Relaxed surfaces of Zr2Al (P63/mmc)

Miller indices refer to the conventional cell with roughly a = 4.9 Å, c = 5.9 Å. A slab's termination, or an adsorbate's site, needn't be the most stable one. Unless it was free, the lattice is the bulk crystal's, which may come from another functional.

A (11-20) slab (10 Al and 20 Zr atoms), relaxed in r2SCAN:
30
Lattice="5.9371 0 0 0 8.4857 0 0 0 24.7984" pbc="T T F"
Al 4.453 2.728 7.509
Zr 1.484 2.891 7.483
Zr 4.453 5.595 7.483
Al 1.484 5.758 7.509
Zr 0 0 7.657
Zr 2.969 0 7.657
Al 1.484 1.44 9.937
Zr 0 4.243 9.888
Zr 2.969 4.243 9.888
Al 4.453 7.046 9.937
Zr 4.453 1.413 9.994
Zr 1.484 7.073 9.994
Zr 0 0 12.399
Zr 2.969 0 12.399
Zr 1.484 2.815 12.399
Al 4.453 2.869 12.399
Al 1.484 5.616 12.399
Zr 4.453 5.671 12.399
Zr 4.453 1.413 14.805
Zr 1.484 7.073 14.805
Al 1.484 1.44 14.862
Zr 0 4.243 14.91
Zr 2.969 4.243 14.91
Al 4.453 7.046 14.862
Zr 0 0 17.141
Zr 2.969 0 17.141
Al 4.453 2.728 17.289
Zr 1.484 2.891 17.315
Zr 4.453 5.595 17.315
Al 1.484 5.758 17.289

A (10-12) slab (10 Al and 20 Zr atoms), relaxed in r2SCAN:
30
Lattice="4.8992 0 0 0 10.3565 0 0 0 25.5401" pbc="T T F"
Zr 0 5.094 7.503
Al 2.45 10.06 7.561
Zr 0 1.651 7.986
Zr 2.45 6.884 8.082
Al 2.45 3.701 8.241
Zr 0 8.898 8.325
Zr 2.45 1.398 9.932
Al 0 6.598 9.957
Zr 0 3.447 10.188
Zr 2.45 8.528 10.408
Al 0 0.228 10.728
Zr 2.45 5.407 10.763
Al 2.45 3.09 12.337
Zr 0 8.282 12.41
Zr 0 5.105 12.77
Zr 2.45 10.284 12.77
Zr 0 1.929 13.13
Al 2.45 7.121 13.203
Zr 2.45 4.804 14.777
Al 0 9.983 14.812
Zr 2.45 1.683 15.133
Zr 0 6.764 15.352
Al 0 3.613 15.583
Zr 2.45 8.813 15.608
Zr 0 1.313 17.215
Al 2.45 6.51 17.3
Zr 2.45 3.327 17.458
Zr 0 8.56 17.554
Al 2.45 0.151 17.979
Zr 0 5.117 18.037

A (0001) slab (6 Al and 12 Zr atoms), relaxed in r2SCAN with the first 9 atoms held:
18
Lattice="4.8992 0 0 -2.4496 4.2428 0 0 0 31.3271" pbc="T T F"
Zr 2.45 1.414 11.953
Al 0 2.829 11.953
Zr 0 0 13.437
Al 2.45 1.414 14.921
Zr 0 2.829 14.921
Zr 0 0 16.406
Zr 2.45 1.414 17.89
Al 0 2.829 17.89
Zr 0 0 19.374
Zr 0 0 7.593
Al 2.45 1.414 8.822
Zr 0 2.829 9.087
Zr 0 0 10.406
Al 2.45 1.414 20.873
Zr 0 2.829 20.851
Zr 0 0 22.369
Al 0 2.829 23.711
Zr 2.45 1.414 23.759

A (10-10) slab (16 Al and 32 Zr atoms), relaxed in r2SCAN:
48
Lattice="5.9371 0 0 0 9.7984 0 0 0 31.9714" pbc="T T F"
Zr 3.002 0 7.896
Zr 5.904 0 7.896
Al 1.484 2.324 8.867
Zr 4.453 2.495 8.931
Zr 4.453 7.304 8.931
Al 1.484 7.474 8.867
Zr 1.484 4.899 10.092
Al 4.453 0 10.439
Al 4.453 4.899 10.374
Zr 1.484 0 10.499
Zr 2.976 2.474 11.684
Zr 5.929 2.474 11.684
Zr 2.976 7.324 11.684
Zr 5.929 7.324 11.684
Al 1.484 4.899 12.988
Zr 4.453 4.899 13.147
Zr 4.453 0 13.236
Al 1.484 0 13.276
Zr 1.484 2.515 14.558
Al 4.453 2.473 14.576
Zr 1.484 7.283 14.558
Al 4.453 7.325 14.576
Zr 0.08 0 16.002
Zr 2.889 0 16.002
Zr 3.049 4.899 15.969
Zr 5.857 4.899 15.969
Al 1.484 2.426 17.395
Zr 4.453 2.384 17.413
Al 1.484 7.372 17.395
Zr 4.453 7.414 17.413
Zr 1.484 4.899 18.736
Al 4.453 4.899 18.695
Zr 1.484 0 18.824
Al 4.453 0 18.984
Zr 0.008 2.425 20.287
Zr 2.961 2.425 20.287
Zr 0.008 7.373 20.287
Zr 2.961 7.373 20.287
Al 1.484 4.899 21.533
Zr 4.453 4.899 21.472
Al 1.484 0 21.597
Zr 4.453 0 21.88
Zr 1.484 2.404 23.041
Zr 1.484 7.394 23.041
Al 4.453 2.575 23.105
Al 4.453 7.224 23.105
Zr 0.033 4.899 24.076
Zr 2.935 4.899 24.076

A (21-30) slab (28 Al and 56 Zr atoms), relaxed in r2SCAN:
84
Lattice="5.9371 0 0 0 25.9242 0 0 0 26.2255" pbc="T T F"
Zr 3.024 25.811 7.791
Zr 5.881 25.811 7.791
Al 1.484 10.042 8.14
Zr 4.453 23.061 8.059
Al 1.484 23.286 8.094
Zr 4.453 10.128 8.18
Zr 1.484 20.457 8.539
Zr 1.484 7.325 8.612
Al 4.453 7.31 8.655
Al 4.453 20.252 8.662
Zr 2.985 4.674 9.24
Zr 5.921 4.674 9.24
Zr 0 17.636 9.219
Zr 2.968 17.636 9.219
Al 1.484 1.991 9.325
Zr 4.453 14.724 9.516
Al 1.484 14.938 9.565
Zr 4.453 1.864 9.675
Zr 1.484 12.097 10.01
Al 4.453 12.002 10.221
Al 4.453 24.982 10.228
Zr 1.484 25.166 10.277
Zr 0.004 22.235 10.649
Zr 2.965 22.235 10.649
Zr 0.016 9.238 10.666
Zr 2.953 9.238 10.666
Al 1.484 19.464 11.197
Al 1.484 6.417 11.314
Zr 4.453 19.414 11.332
Zr 4.453 6.478 11.354
Al 4.453 16.583 11.705
Zr 1.484 3.582 11.756
Al 4.453 3.709 11.817
Zr 1.484 16.669 11.759
Zr 2.995 13.896 12.187
Zr 5.91 13.896 12.187
Zr 3.066 0.925 12.348
Zr 5.84 0.925 12.348
Al 1.484 11.126 12.722
Zr 4.453 11.092 12.856
Al 1.484 24.028 12.857
Zr 4.453 24.078 12.874
Zr 1.484 8.351 13.37
Zr 1.484 21.289 13.351
Al 4.453 21.339 13.369
Al 4.453 8.318 13.503
Zr 0.097 18.518 13.877
Zr 2.871 18.518 13.877
Zr 0.027 5.548 14.039
Zr 2.942 5.548 14.039
Al 1.484 15.734 14.408
Zr 4.453 2.774 14.467
Al 1.484 2.86 14.52
Zr 4.453 15.861 14.47
Zr 1.484 0.029 14.894
Zr 1.484 12.966 14.872
Al 4.453 13.026 14.912
Al 4.453 25.903 15.028
Zr 2.984 10.205 15.56
Zr 5.921 10.205 15.56
Zr 2.972 23.132 15.576
Zr 5.934 23.132 15.576
Zr 4.453 20.201 15.948
Al 1.484 7.441 16.005
Al 1.484 20.386 15.998
Zr 4.453 7.346 16.216
Zr 1.484 17.579 16.551
Al 4.453 4.505 16.661
Zr 1.484 4.719 16.709
Al 4.453 17.452 16.901
Zr 0 1.807 17.007
Zr 2.969 1.807 17.007
Zr 0.016 14.77 16.985
Zr 2.952 14.77 16.985
Al 1.484 12.133 17.571
Zr 4.453 12.118 17.614
Al 1.484 25.115 17.564
Zr 4.453 24.91 17.687
Zr 1.484 9.315 18.045
Al 4.453 9.401 18.085
Al 4.453 22.081 18.131
Zr 1.484 22.307 18.166
Zr 0.056 19.556 18.434
Zr 2.913 19.556 18.434

A (11-24) slab (18 Al and 36 Zr atoms), relaxed in r2SCAN:
54
Lattice="8.4857 0 0 0 11.4568 0 0 0 25.1555" pbc="T T F"
Al 1.23 4.322 7.538
Al 7.256 10.05 7.538
Zr 6.903 4.595 7.594
Zr 1.583 10.324 7.594
Zr 8.403 1.399 7.684
Zr 0.083 7.127 7.684
Zr 2.834 2.305 8.708
Zr 5.652 8.034 8.708
Al 5.71 2.287 8.792
Zr 4.062 5.163 8.808
Al 2.776 8.015 8.792
Zr 4.423 10.892 8.808
Zr 8.466 3.055 10.002
Zr 0.02 8.784 10.002
Zr 7.11 0.179 10.098
Al 1.455 0.252 10.06
Zr 1.376 5.907 10.098
Al 7.031 5.981 10.06
Zr 4.248 0.976 11.235
Zr 4.237 6.704 11.235
Al 2.853 3.827 11.286
Zr 5.666 3.861 11.318
Zr 2.82 9.589 11.318
Al 5.633 9.556 11.286
Zr 1.444 1.751 12.578
Al 7.086 1.751 12.578
Zr 0 4.615 12.578
Al 1.4 7.479 12.578
Zr 7.042 7.479 12.578
Zr 0 10.344 12.578
Zr 2.82 5.37 13.837
Zr 5.666 11.098 13.837
Zr 4.248 2.526 13.921
Al 5.633 5.403 13.869
Zr 4.237 8.254 13.921
Al 2.853 11.131 13.869
Al 1.455 3.25 15.096
Zr 7.11 3.323 15.057
Al 7.031 8.978 15.096
Zr 1.376 9.052 15.057
Zr 8.466 0.447 15.154
Zr 0.02 6.175 15.154
Zr 4.423 4.067 16.347
Zr 4.062 9.795 16.347
Zr 2.834 1.197 16.448
Al 5.71 1.215 16.364
Al 2.776 6.943 16.364
Zr 5.652 6.925 16.448
Zr 8.403 2.103 17.471
Zr 0.083 7.831 17.471
Zr 1.583 4.635 17.562
Al 7.256 4.908 17.617
Zr 6.903 10.363 17.562
Al 1.23 10.637 17.617

A (10-13) slab (24 Al and 48 Zr atoms), relaxed in r2SCAN:
72
Lattice="9.7984 0 0 2.4496 14.0451 0 0 0 25.7612" pbc="T T F"
Zr 9.792 0.072 7.716
Al 4.899 3.558 7.699
Al 9.797 3.04 7.792
Zr 2.572 1.994 8.343
Zr 7.225 1.989 8.347
Zr 2.396 5.022 8.481
Zr 7.4 5.025 8.485
Zr 7.364 8.449 8.593
Zr 2.438 8.485 8.647
Al 4.894 6.984 9.074
Al 9.807 6.986 9.104
Zr 4.906 10.188 9.406
Zr 9.797 10.189 9.433
Al 4.825 13.4 9.404
Al 9.877 13.401 9.419
Zr 7.35 12.186 9.97
Zr 2.454 12.038 10.088
Zr 9.805 1.176 10.205
Zr 4.9 1.291 10.278
Zr 9.797 4.431 10.405
Zr 4.902 4.477 10.401
Al 2.471 3.183 10.96
Al 7.33 3.176 10.965
Zr 2.434 6.399 11.002
Zr 7.369 6.416 10.967
Al 7.345 9.619 11.202
Al 2.448 9.514 11.295
Zr 4.927 8.252 11.824
Zr 9.765 8.253 11.85
Zr 9.774 11.449 11.933
Zr 4.923 11.472 11.936
Zr 2.437 0.611 12.15
Zr 7.359 0.6 12.16
Al 2.453 13.336 12.722
Al 7.344 13.365 12.679
Zr 4.897 2.494 12.837
Zr 9.8 2.526 12.924
Al 4.896 5.728 13.04
Al 9.804 5.699 13.082
Zr 2.462 4.408 13.611
Zr 7.339 4.419 13.601
Zr 2.426 7.592 13.826
Zr 7.374 7.615 13.829
Zr 2.422 10.813 13.937
Zr 7.382 10.812 13.912
Al 4.901 9.55 14.466
Al 9.802 9.446 14.559
Al 2.428 1.836 14.801
Al 7.367 1.843 14.796
Zr 9.779 12.649 14.794
Zr 4.915 12.666 14.76
Zr 9.796 0.542 15.36
Zr 4.9 0.588 15.356
Zr 9.797 3.728 15.483
Zr 4.892 3.844 15.556
Zr 4.894 7.027 15.673
Zr 9.797 6.879 15.791
Al 7.27 5.664 16.343
Zr 7.35 8.876 16.328
Al 2.523 5.664 16.357
Zr 2.443 8.876 16.355
Al 2.455 12.081 16.688
Al 7.341 12.078 16.657
Zr 4.911 10.58 17.114
Zr 9.783 10.616 17.169
Zr 4.953 14.042 17.28
Zr 9.747 14.039 17.276
Zr 2.327 3.025 17.418
Zr 7.473 3.03 17.414
Al 4.901 1.98 17.97
Zr 4.906 4.947 18.046
Al 9.799 1.462 18.062
